Relaxed structures: amorphous SiO2/HfO2 with an oxide layer of 50% B and 50% Te

Each slab has the added oxide between SiO2 below and HfO2 above. Learned potentials melted, quenched and relaxed it. DFT then relaxed only its middle, for up to 12 steps.

A slab (B4Hf24O110Si24Te4), relaxed in r2SCAN:
166
Lattice="10.5 0 0 0 10.5 0 0 0 29" pbc="T T F"
O 4.412 6.795 5.141
O 7.144 5.593 5.243
O 6.762 8.245 5.281
O 9.366 8.758 5.29
O 7.743 0.365 5.475
O 1.712 7.989 5.472
O 9.973 4.476 5.724
O 1.966 5.513 5.677
Si 6.051 6.814 5.656
Si 2.872 6.86 5.862
Si 7.913 9.271 5.87
O 7.751 3.126 6.02
Si 8.308 4.665 6.046
Si 0.274 8.526 6.109
O 5.55 1.588 6.151
Si 7.18 1.645 6.35
Si 0.908 4.649 6.583
O 0.64 10.018 6.601
O 3.124 0.401 6.702
O 1.903 3.441 7.106
Si 4.538 0.977 7.269
O 5.881 6.712 7.268
O 10.245 7.582 7.309
O 8.402 5.485 7.444
O 3.268 7.054 7.44
O 7.734 9.245 7.519
Si 1.796 0.036 7.572
O 4.245 4.676 7.644
O 7.498 1.3 7.928
O 0.429 5.288 8.016
Si 4.544 6.226 8.026
Si 3.195 3.532 8.118
Si 9.655 6.299 8.094
O 5.365 10.351 8.119
O 4.045 2.17 8.227
O 1.057 1.199 8.466
Si 6.973 10.341 8.477
O 2.264 9.379 8.617
O 9.063 7.254 9.403
O 2.563 3.728 9.566
O 4.837 5.975 9.627
O 9.875 9.984 9.58
Si 0.15 0.925 9.804
O 7.377 9.631 9.877
O 9.763 2.286 10.021
O 4.106 8.182 10.004
Si 8.834 8.805 10.043
Si 3.083 9.428 10.024
O 3.775 0.225 10.618
O 2.427 6.012 10.707
Si 3.859 6.751 10.691
Si 2.253 4.405 10.979
O 8.651 4.565 11.031
O 1.997 8.872 11.123
O 0.939 0.755 11.222
Si 9.782 3.363 11.259
O 0.725 4.078 11.392
Te 7.044 5.499 11.49
O 8.846 8.576 11.657
O 3.383 3.854 11.999
O 6.075 4.025 12.13
Si 1.54 10.037 12.137
O 4.457 6.711 12.197
O 9.306 2.631 12.575
Te 4.654 10.456 12.75
O 4.886 1.831 12.882
Si 4.677 3.459 12.889
O 0.438 9.305 13.043
O 7.255 6.507 13.063
Si 9.339 9.214 13.071
O 2.778 10.453 13.125
O 8.784 0.218 13.335
B 3.748 6.692 13.422
O 2.478 6.15 13.479
Si 9.522 1.623 13.818
O 0.666 1.567 14.017
O 8.939 8.153 14.279
O 4.595 4.008 14.379
O 4.308 7.239 14.499
Si 7.854 6.861 14.586
O 5 10.025 14.576
O 8.544 5.533 15.049
B 1.001 0.757 15.092
O 8.879 2.363 15.085
O 0.592 4.774 15.138
Te 2.043 5.89 15.395
O 0.03 10.412 15.447
O 1.129 7.523 15.591
O 6.866 7.568 15.642
O 2.202 0.896 15.737
Te 4.328 2.569 16.006
Hf 9.404 3.995 16.04
Hf 4.989 8.45 15.957
Hf 10.117 8.695 16.321
B 3.026 0.135 16.546
O 2.829 3.59 16.474
O 3.085 9.262 16.48
O 3.948 0.805 17.292
O 5.357 3.237 17.392
O 7.948 4.07 17.389
O 9.362 7.034 17.446
O 8.726 9.604 17.448
O 6.008 9.338 17.51
O 0.095 3.334 17.631
O 4.239 7.217 17.596
O 0.751 9.399 17.798
O 1.432 6.166 17.967
Hf 2.301 8.089 18.138
Hf 7.616 8.089 18.137
O 6.924 6.106 18.195
Hf 2.02 4.066 18.341
B 7.791 4.999 18.358
O 2.948 2.533 19.096
O 3.671 4.967 19.137
O 8.642 1.164 19.221
Hf 5.061 9.953 19.23
Hf 5.13 6.268 19.293
Hf 10.241 6.456 19.295
O 3.309 9.224 19.329
Hf 9.89 10.094 19.301
Hf 9.716 2.767 19.421
Hf 4.81 3.008 19.372
O 8.724 4.933 19.377
O 8.86 8.231 19.675
O 0.583 1.236 19.793
O 5.75 1.241 19.78
O 1.002 7.984 19.828
O 6.063 8.182 19.766
O 0.734 4.583 19.869
O 6.077 4.564 19.889
O 4.864 2.929 21.487
O 10.118 2.927 21.463
O 4.863 6.428 21.486
O 10.117 6.426 21.463
O 4.863 9.927 21.487
O 10.117 9.927 21.463
O 2.146 2.921 21.672
O 7.391 2.93 21.671
O 2.145 6.423 21.67
O 7.39 6.427 21.671
O 2.146 9.923 21.672
O 7.388 9.928 21.673
Hf 1.031 4.672 21.948
Hf 1.031 8.173 21.948
Hf 1.032 1.172 21.951
Hf 6.276 1.179 21.968
Hf 6.276 4.678 21.969
Hf 6.276 8.177 21.968
Hf 3.611 2.921 23.07
Hf 8.868 2.927 23.051
Hf 3.61 6.422 23.068
Hf 8.868 6.426 23.05
Hf 3.611 9.922 23.07
Hf 8.867 9.926 23.051
O 4.906 1.176 23.443
O 10.159 1.177 23.419
O 4.907 4.675 23.444
O 10.162 4.674 23.419
O 4.907 8.173 23.443
O 10.161 8.177 23.418
O 2.463 1.171 23.491
O 7.72 1.18 23.486
O 2.463 4.672 23.486
O 7.722 4.679 23.487
O 2.463 8.171 23.486
O 7.721 8.176 23.485

A slab (B4Hf24O110Si24Te4), relaxed in r2SCAN:
166
Lattice="10.5 0 0 0 10.5 0 0 0 29" pbc="T T F"
O 4.008 6.889 5.072
O 0.987 2.714 5.209
O 1.86 5.415 5.198
O 1.375 8.033 5.255
O 0.278 0.039 5.402
O 5.607 4.732 5.442
O 6.736 7.254 5.456
O 9.162 8.438 5.609
Si 2.464 6.873 5.668
O 5.872 1.86 5.793
Si 0.933 4.253 5.831
Si 5.41 6.345 5.766
O 9.908 4.815 5.936
Si 0.179 8.973 5.908
Si 1.073 1.298 6.061
O 6.916 9.828 6.055
Si 7.649 8.38 6.247
O 2.594 0.757 6.282
Si 6.163 3.413 6.259
O 7.766 3.491 6.277
Si 6.219 0.589 6.79
Si 8.824 4.387 7.077
O 2.664 7.051 7.288
O 1.383 4.031 7.36
O 5.21 6.527 7.364
O 4.829 0.07 7.486
O 0.377 8.959 7.507
O 0.527 1.597 7.591
Si 3.307 0.58 7.737
O 5.564 3.476 7.76
O 8.032 5.595 7.757
O 7.292 1.156 7.902
O 7.77 8.082 7.857
Si 3.836 6.4 8.215
Si 0.557 3.048 8.339
O 9.531 3.603 8.317
O 3.46 4.846 8.338
O 3.392 2.081 8.36
Si 4.21 3.451 8.623
O 2.446 10.055 8.7
Si 7.903 6.802 8.792
Si 1.078 9.293 8.91
Si 7.604 0.878 9.444
O 9.332 6.749 9.499
O 4.092 7.135 9.619
O 1.199 7.901 9.733
O 1.036 3.199 9.854
O 6.714 6.828 9.861
O 8.185 9.913 9.933
O 0.221 10.277 9.866
O 8.62 1.924 10.139
O 6.162 0.912 10.183
O 4.369 3.265 10.303
Si 10.433 7.249 10.513
Si 5.388 7.447 10.572
O 5.448 9.006 10.938
Si 9.533 9.862 10.866
O 0.409 6.019 11.385
Si 1.108 3.059 11.469
O 9.763 8.387 11.466
O 2.328 2.001 11.646
Si 3.897 2.471 11.679
Si 8.823 1.875 11.783
Te 6.127 0.136 11.92
O 5.228 6.514 11.881
O 4.475 0.958 12.041
O 9.389 0.35 12.115
O 10.121 2.805 12.08
O 1.79 4.239 12.344
O 7.369 1.908 12.447
Te 1.747 6.076 12.772
O 4.357 3.3 12.994
B 5.223 6.617 13.229
O 4.975 7.797 13.876
O 5.391 5.49 13.985
O 0.554 6.293 14.101
Si 4.49 4.19 14.332
O 0.896 9.843 14.509
O 2.971 4.724 14.692
Te 9.594 8.921 15.03
O 3.063 7.26 15.133
B 4.418 7.541 15.143
B 0.674 0.403 15.319
O 1.251 1.629 15.397
O 7.685 9.559 15.523
O 5.109 3.547 15.682
O 10.063 0.12 16.167
Te 2.159 5.833 16.17
O 5.146 7.515 16.248
O 9.879 7.73 16.41
B 0.933 2.385 16.526
O 0.281 3.551 16.538
Si 7.242 10.04 16.981
O 6.516 0.965 17.233
O 2.952 4.453 17.435
Hf 4.81 3.754 17.617
O 1.215 1.761 17.756
O 2.904 6.807 17.796
O 6.173 9.141 17.917
O 8.506 9.672 18.003
O 3.897 2.013 18.129
O 9.066 2.146 18.236
O 5.503 5.567 18.233
O 0.649 5.7 18.179
Hf 4.817 7.499 18.227
O 3.637 9.311 18.226
O 8.596 5.657 18.267
O 0.687 9.12 18.264
Hf 10.243 0.411 18.446
Hf 9.977 4.041 18.372
Hf 4.882 0.339 18.522
Hf 10.137 7.382 18.461
O 6.353 3.436 19.061
Hf 2.296 5.633 19.526
Hf 2.372 2.198 19.605
Hf 7.132 5.413 19.559
Hf 7.654 2.04 19.668
O 1.008 3.758 19.664
O 6.39 7.367 19.715
Hf 2.195 9.093 19.674
Hf 7.458 9.094 19.742
O 6.362 0.402 19.899
O 1.165 0.481 19.894
O 1.115 7.338 19.947
O 8.947 7.705 20.045
O 8.944 0.349 20.131
O 3.565 3.948 20.054
O 8.674 3.883 20.122
O 3.653 7.358 20.086
O 3.654 0.461 20.161
O 7.701 2.16 21.749
O 7.704 5.662 21.746
O 7.7 9.171 21.747
O 2.45 2.157 21.761
O 2.45 5.656 21.761
O 2.446 9.164 21.761
O 4.978 5.661 21.947
O 10.233 5.658 21.948
O 4.976 9.161 21.948
O 4.978 2.158 21.955
O 10.232 2.161 21.952
O 10.229 9.163 21.954
Hf 3.862 0.41 22.244
Hf 9.116 0.413 22.234
Hf 3.865 3.909 22.241
Hf 9.118 3.909 22.231
Hf 3.864 7.41 22.241
Hf 9.119 7.41 22.23
Hf 1.202 2.158 23.347
Hf 6.456 2.159 23.337
Hf 1.201 5.656 23.345
Hf 6.455 5.661 23.331
Hf 1.2 9.16 23.347
Hf 6.453 9.161 23.333
O 2.498 0.409 23.722
O 7.749 0.413 23.71
O 2.498 3.905 23.717
O 7.749 3.912 23.702
O 2.499 7.408 23.717
O 7.751 7.413 23.699
O 0.054 0.411 23.768
O 5.308 0.408 23.766
O 0.054 3.91 23.768
O 5.309 3.913 23.762
O 0.057 7.407 23.762
O 5.31 7.412 23.761

A slab (B4Hf24O110Si24Te4), relaxed in r2SCAN:
166
Lattice="10.5 0 0 0 10.5 0 0 0 29" pbc="T T F"
O 7.545 0.778 5.019
O 10.329 0.141 5.136
O 1.851 8.677 5.247
O 4.796 1.503 5.363
O 2.276 0.732 5.513
O 6.737 3.185 5.531
O 2.401 5.958 5.465
Si 8.825 0.057 5.748
O 4.416 7.71 5.748
O 8.548 8.969 5.743
Si 6.364 1.635 5.776
Si 1.202 10.078 5.841
O 6.147 5.694 5.943
Si 2.773 7.508 5.901
O 2.776 3.269 6.023
Si 3.366 1.736 6.13
Si 2.027 4.667 6.433
O 0.393 4.509 6.479
Si 6.69 4.343 6.644
O 9.346 6.672 6.684
Si 5.548 6.995 6.705
Si 8.456 7.984 7.009
O 8.212 4.478 7.187
O 6.854 7.806 7.217
O 8.913 0.657 7.28
Si 9.656 5.201 7.295
O 6.475 1.238 7.359
O 0.888 9.844 7.431
O 2.497 7.604 7.5
O 3.584 1.217 7.646
O 5.593 3.934 7.786
O 2.55 5.073 7.921
O 4.798 6.534 8.065
Si 7.773 1.135 8.342
O 9.142 8.653 8.313
Si 3.217 6.475 8.411
Si 0.05 9.358 8.733
O 10.115 5.268 8.842
O 8.268 2.536 9.021
Si 3.963 1.139 9.201
Si 5.358 3.682 9.359
O 7.435 0.197 9.612
O 5.258 2.07 9.572
O 0.945 8.316 9.605
O 4.254 10.17 9.817
O 10.288 0.005 9.858
O 2.703 1.861 9.915
O 3.941 4.23 9.893
O 2.803 6.687 9.958
O 6.638 4.293 10.143
Si 10.47 4.863 10.34
Si 7.9 3.306 10.418
O 1.255 3.914 10.4
Si 2.734 3.338 10.547
Si 1.503 7.323 10.733
O 9.174 4.131 10.989
O 0.366 6.216 11.121
Si 7.362 0.589 11.204
Si 4.567 9.845 11.407
O 7.371 2.2 11.46
Si 10.245 10.363 11.497
O 4.592 8.231 11.653
O 6.036 10.415 11.806
O 8.713 0.153 11.958
O 0.851 0.895 12.115
O 3.132 3.148 12.101
O 10.48 8.877 12.076
O 3.428 0.13 12.226
O 2.175 7.68 12.225
O 3.781 5.641 12.615
Si 3.746 7.282 12.685
Si 2.138 0.596 13.112
Te 3.135 4.134 13.709
Hf 0.582 8.229 13.882
O 4.967 3.673 14.034
O 1.697 9.859 14.034
O 0.745 6.188 14.094
O 2.432 1.807 14.177
O 4.118 7.663 14.171
O 8.937 7.765 14.258
Te 9.58 5.358 14.401
B 5.939 3.317 14.887
O 7.24 3.857 14.96
O 4.21 10.443 15.095
O 10.405 3.819 15.227
O 6.494 8.422 15.593
Te 8.33 8.87 15.714
O 0.081 8.727 15.795
Hf 4.52 8.692 15.81
O 6.02 2.386 15.926
Hf 2.921 0.991 16.116
B 7.317 2.936 16.06
O 3.036 5.302 16.088
O 2.413 8.201 16.088
O 9.275 5.848 16.201
O 3.217 2.942 16.582
B 1.229 8.957 16.654
O 8.298 2.745 16.921
B 3.422 4.242 16.886
O 1.41 10.383 16.896
Hf 9.893 4.161 17.154
O 8.372 8.129 17.476
O 4.056 0.107 17.622
Hf 2.625 6.699 17.599
O 4.385 7.718 17.742
O 1.059 8.14 17.89
O 3.994 4.694 18.073
O 0.233 2.303 18.245
O 1.015 4.834 18.181
Te 9.723 0.655 18.332
O 8.315 4.899 18.476
Hf 8.233 6.869 18.985
Hf 4.226 0.641 19.445
O 5.624 2.154 19.395
O 8.462 1.47 19.451
O 2.888 2.224 19.635
O 2.735 7.152 19.641
O 6.436 7.144 19.739
Hf 7.868 3.352 19.832
Hf 1.192 3.501 19.774
Hf 4.451 3.709 19.79
Hf 4.717 8.041 19.814
O 10.441 10.175 19.773
Hf 1.081 8.361 19.866
O 9.867 7.29 19.95
O 5.625 9.795 20.074
O 9.75 4.003 20.341
O 6.255 4.496 20.344
O 2.821 9.745 20.27
O 2.691 4.633 20.404
O 0.965 8.541 21.949
O 4.474 8.539 21.949
O 7.984 8.541 21.949
O 0.972 3.289 21.956
O 4.473 3.289 21.953
O 7.976 3.291 21.952
O 0.972 0.568 22.143
O 4.473 0.564 22.145
O 7.975 0.568 22.14
O 0.971 5.815 22.145
O 4.472 5.814 22.146
O 7.973 5.817 22.141
Hf 2.72 4.7 22.439
Hf 6.223 4.701 22.436
Hf 9.721 4.698 22.436
Hf 9.723 9.949 22.434
Hf 2.72 9.954 22.432
Hf 6.226 9.952 22.43
Hf 0.972 2.034 23.538
Hf 4.474 2.036 23.535
Hf 7.975 2.034 23.534
Hf 0.97 7.288 23.533
Hf 4.473 7.287 23.532
Hf 7.975 7.287 23.532
O 2.723 3.329 23.911
O 6.225 3.329 23.907
O 9.719 3.326 23.91
O 2.719 8.58 23.9
O 6.225 8.579 23.9
O 9.723 8.578 23.912
O 2.723 0.888 23.959
O 6.224 0.887 23.958
O 9.723 0.883 23.961
O 2.721 6.14 23.961
O 6.223 6.139 23.959
O 9.72 6.135 23.961

A slab (B4Hf24O110Si24Te4), relaxed in r2SCAN:
166
Lattice="10.5 0 0 0 10.5 0 0 0 29" pbc="T T F"
O 3.939 5.173 5.123
O 6.318 6.711 5.1
O 8.316 8.392 5.279
O 9.181 1.003 5.42
O 1.421 1.264 5.354
O 1.202 4.577 5.418
O 3.978 0.631 5.555
O 8.992 4.563 5.617
O 10.44 6.802 5.626
O 5.67 9.144 5.587
O 0.269 9.429 5.555
O 6.534 1.057 5.779
Si 5.37 5.598 5.792
Si 0.126 0.5 5.938
O 6.305 4.277 5.948
Si 6.825 8.054 5.861
Si 2.709 4.539 6.011
Si 9.786 8.22 5.985
Si 10.389 5.257 6.099
Si 5.329 0.082 6.229
Si 2.78 1.459 6.223
O 3.137 3.019 6.308
Si 7.97 1.132 6.502
Si 7.769 4.099 6.607
O 8.038 2.604 7.137
O 4.993 6.322 7.192
O 2.613 5.385 7.395
O 0.086 0.824 7.55
O 7.034 8.044 7.49
O 9.595 8.329 7.6
O 8.042 10.459 7.613
O 2.591 0.856 7.724
O 10.423 5.112 7.734
O 5.168 0.045 7.852
O 7.86 4.992 7.956
Si 3.793 6.082 8.236
Si 8.206 8.943 8.179
Si 1.27 0.757 8.651
Si 9.235 4.966 8.826
O 3.257 7.43 8.942
O 4.375 5.107 9.409
O 1.172 9.867 9.443
Si 4.966 0.225 9.471
O 1.357 1.988 9.702
O 9.406 3.656 9.782
O 9.144 6.221 9.847
O 8.279 8.949 9.769
O 6.369 0.697 10.121
O 3.854 1.272 10.067
O 4.579 9.301 10.153
Si 3.631 8.027 10.41
O 6.615 6.014 10.53
Si 2.497 1.744 10.848
Si 5.104 5.545 10.798
Si 1.253 9.624 11.044
Si 8.111 6.158 11.108
O 4.32 6.879 11.304
O 2.306 8.421 11.262
Si 8.726 8.953 11.325
Si 9.061 3.411 11.36
O 7.977 2.229 11.483
Si 7.038 0.924 11.587
O 10.312 9.19 11.586
O 1.873 0.48 11.706
O 2.758 3.034 11.755
O 5.03 4.34 11.867
O 8.404 4.798 11.927
O 8.331 7.513 11.953
O 7.944 10.158 12.02
O 10.311 3.056 12.328
O 5.939 1.105 12.751
Si 3.799 3.778 12.788
O 0.544 5.219 12.856
B 0.436 3.859 13.294
O 3.178 5.122 13.455
Te 4.369 0.38 13.628
Te 1.775 6.335 13.797
O 4.204 2.725 13.908
O 4.975 9.15 13.93
O 0.843 3.458 14.483
Te 8.052 3.739 14.715
O 7.286 5.477 14.894
O 6.817 2.56 15.409
B 6.012 5.764 15.445
O 4.621 0.678 15.478
O 1.322 5.965 15.507
O 5.7 7.077 15.578
O 5.154 4.751 15.671
Hf 4.815 2.817 15.98
O 9.228 3.739 16.142
Hf 5.304 8.924 16.068
O 7.006 9.963 16.456
Hf 1.024 4.101 16.556
O 3.171 8.55 16.588
O 2.911 3.248 16.651
Te 8.629 0.131 17.144
B 2.374 9.322 17.446
O 1.044 9.361 17.537
O 0.32 2.593 17.793
O 5.174 2.424 17.907
O 10.338 5.155 17.924
O 8.003 1.708 18.046
O 7.495 5.093 17.952
O 2.337 5.383 17.991
O 5.368 8.37 17.968
Hf 8.821 3.728 18.308
O 4.773 5.449 18.402
Hf 3.668 7.138 18.427
O 8.914 9.236 18.364
O 3.154 9.835 18.497
Hf 3.548 3.759 18.667
O 2.748 1.609 19.048
B 3.472 0.464 19.201
O 1.877 7.478 19.341
Hf 0.241 8.878 19.424
Hf 6.272 1.869 19.649
Hf 6.415 5.322 19.614
Hf 0.861 5.619 19.585
Hf 0.856 2.139 19.691
Hf 6.316 8.738 19.746
O 7.076 0.08 19.823
O 7.427 3.501 19.881
O 7.274 7.098 19.914
O 10.475 0.304 20.019
O 4.545 0.382 20.037
O 2.026 3.868 19.967
O 9.997 3.715 20.076
O 10.006 7.153 20.111
O 4.867 3.617 20.181
O 4.589 7.419 20.155
O 0.662 1.968 21.77
O 5.913 1.969 21.773
O 0.663 5.478 21.768
O 5.913 5.474 21.772
O 0.664 8.975 21.769
O 5.913 8.975 21.772
O 3.385 1.978 21.966
O 8.635 1.979 21.966
O 3.386 5.478 21.967
O 8.634 5.478 21.964
O 3.385 8.977 21.965
O 8.637 8.976 21.965
Hf 4.501 0.228 22.255
Hf 9.751 0.228 22.253
Hf 4.5 3.728 22.259
Hf 9.748 3.729 22.255
Hf 4.5 7.229 22.256
Hf 9.751 7.228 22.253
Hf 1.915 1.975 23.355
Hf 7.165 1.975 23.357
Hf 1.914 5.477 23.354
Hf 7.165 5.477 23.357
Hf 1.915 8.976 23.354
Hf 7.167 8.976 23.356
O 0.621 0.227 23.726
O 5.873 0.228 23.728
O 0.622 3.729 23.724
O 5.872 3.727 23.73
O 0.621 7.229 23.726
O 5.872 7.231 23.728
O 3.062 0.227 23.779
O 8.313 0.226 23.779
O 3.063 3.727 23.782
O 8.313 3.728 23.782
O 3.063 7.227 23.78
O 8.314 7.225 23.78

A slab (B4Hf24O110Si24Te4), relaxed in r2SCAN:
166
Lattice="10.5 0 0 0 10.5 0 0 0 30" pbc="T T F"
O 1.486 5.811 5.466
O 2.027 2.975 5.722
O 1.448 0.438 5.76
O 0.643 8.482 5.823
O 9.312 0.175 6.141
O 3.98 1.221 6.138
O 10.128 4.132 6.219
Si 1.259 4.335 6.18
O 6.756 0.891 6.303
Si 1.515 7.2 6.375
O 5.111 9.277 6.384
Si 0.287 9.986 6.382
Si 2.407 1.551 6.456
O 3.102 7.544 6.589
Si 5.26 0.381 6.708
Si 8.188 0.898 7.115
Si 4.492 8.036 7.267
O 8.543 2.497 7.442
O 7.865 5.227 7.396
Si 9.067 4.085 7.475
O 5.612 6.841 7.463
O 1.867 4.511 7.683
O 0.76 6.857 7.782
O 0.387 9.993 8.005
O 2.063 1.444 8.086
O 5.217 0.581 8.309
Si 6.961 6.324 8.261
O 8.077 10.421 8.46
Si 0.943 5.465 8.603
O 10.018 4.666 8.726
O 7.754 7.709 8.694
O 4.125 8.691 8.724
Si 0.948 0.635 9.007
Si 7.721 9.164 9.431
Si 4.861 9.972 9.417
O 10.327 1.747 9.484
O 6.717 5.54 9.715
O 1.6 5.708 10.032
O 6.243 9.428 10.069
O 8.281 3.43 10.177
O 1.301 10.348 10.34
O 3.924 0.191 10.442
Si 9.548 2.53 10.676
O 8.75 9.093 10.67
Si 7.316 4.55 10.882
O 1.848 8.043 11.27
O 2.354 2.13 11.411
Si 1.668 6.441 11.46
O 0.11 3.382 11.582
O 6.057 3.786 11.615
Si 3.37 0.922 11.743
O 8.852 1.469 11.68
Si 1.392 9.518 11.715
O 8.239 5.233 12.041
O 3.092 6.023 12.15
O 0.289 6.167 12.234
Si 8.957 9.072 12.278
O 4.635 1.551 12.479
Si 1.326 2.784 12.49
O 0.012 9.477 12.532
O 2.592 10.243 12.548
Si 5.553 2.822 12.826
Te 4.191 7.505 12.829
Si 9.311 6.135 12.899
O 8.671 7.619 12.884
Si 8.207 1.177 13.127
O 7.971 10.08 13.086
O 6.875 2.058 13.409
O 2.142 3.803 13.404
O 0.782 1.623 13.45
O 5.544 6.372 13.624
O 4.764 3.665 13.969
O 3.152 7.943 14.208
O 9.139 1.615 14.374
O 9.475 5.613 14.425
B 0.012 1.498 14.598
Si 3.232 3.849 14.624
B 5.73 6.201 14.991
Te 7.825 4.02 15.249
O 2.987 5.288 15.288
O 6.915 5.642 15.386
O 3.034 2.669 15.673
O 0.507 1.325 15.799
B 3.482 6.42 15.943
O 4.868 6.571 15.946
Te 6.028 1.04 16.427
O 9.195 4.332 16.548
Te 9.973 6.162 16.516
O 4.829 10.031 16.6
O 7.658 0.222 16.695
O 6.987 3.233 16.715
O 2.714 7.135 16.764
O 8.554 7.287 16.773
Hf 2.064 1.568 17.04
O 2.522 10.16 17.192
B 3.762 9.683 17.414
O 6.07 1.397 18.281
O 1.023 2.695 18.297
O 3.585 2.214 18.462
O 9.41 5.685 18.518
O 3.969 8.868 18.521
O 1.484 5.5 18.604
O 6.867 5.669 18.605
O 6.707 8.999 18.641
O 8.855 2.07 18.718
O 4.015 5.419 18.703
O 9.259 9.135 18.717
Hf 7.977 3.942 18.758
Hf 2.835 7.101 18.766
Hf 7.868 0.212 18.898
Hf 7.932 7.412 18.943
Hf 2.602 3.872 19.132
O 1.08 0.433 19.831
O 1.201 7.609 19.881
Hf 10.468 2.099 20.045
O 6.422 3.598 19.962
Hf 5.018 1.872 20.063
Hf 5.448 5.51 20.13
Hf 0.119 5.644 20.162
Hf 5.306 9.061 20.163
Hf 0.091 9.288 20.172
O 6.484 0.318 20.406
O 6.465 7.301 20.437
O 9.152 4.006 20.469
O 3.951 7.267 20.547
O 3.968 0.247 20.621
O 9.167 0.371 20.628
O 3.968 3.73 20.64
O 1.189 3.821 20.559
O 9.199 7.25 20.592
O 5.089 2.063 22.249
O 10.336 2.073 22.237
O 5.093 5.566 22.246
O 10.337 5.57 22.24
O 10.34 9.067 22.241
O 5.093 9.058 22.252
O 2.562 2.058 22.433
O 7.808 2.073 22.441
O 2.562 5.558 22.434
O 7.81 5.575 22.445
O 2.566 9.057 22.44
O 7.811 9.07 22.444
Hf 3.679 0.309 22.731
Hf 8.923 0.322 22.724
Hf 3.678 3.81 22.726
Hf 8.924 3.823 22.725
Hf 3.68 7.306 22.73
Hf 8.926 7.322 22.73
Hf 1.089 2.061 23.821
Hf 6.34 2.068 23.834
Hf 1.09 5.559 23.824
Hf 6.339 5.568 23.836
Hf 1.091 9.059 23.825
Hf 6.341 9.066 23.838
O 2.234 0.308 24.248
O 5.043 0.315 24.21
O 10.293 0.322 24.195
O 2.238 3.807 24.247
O 5.046 3.818 24.203
O 10.296 3.818 24.197
O 2.235 7.306 24.248
O 5.043 7.31 24.211
O 10.294 7.316 24.203
O 7.485 0.319 24.253
O 7.489 3.819 24.256
O 7.488 7.322 24.262
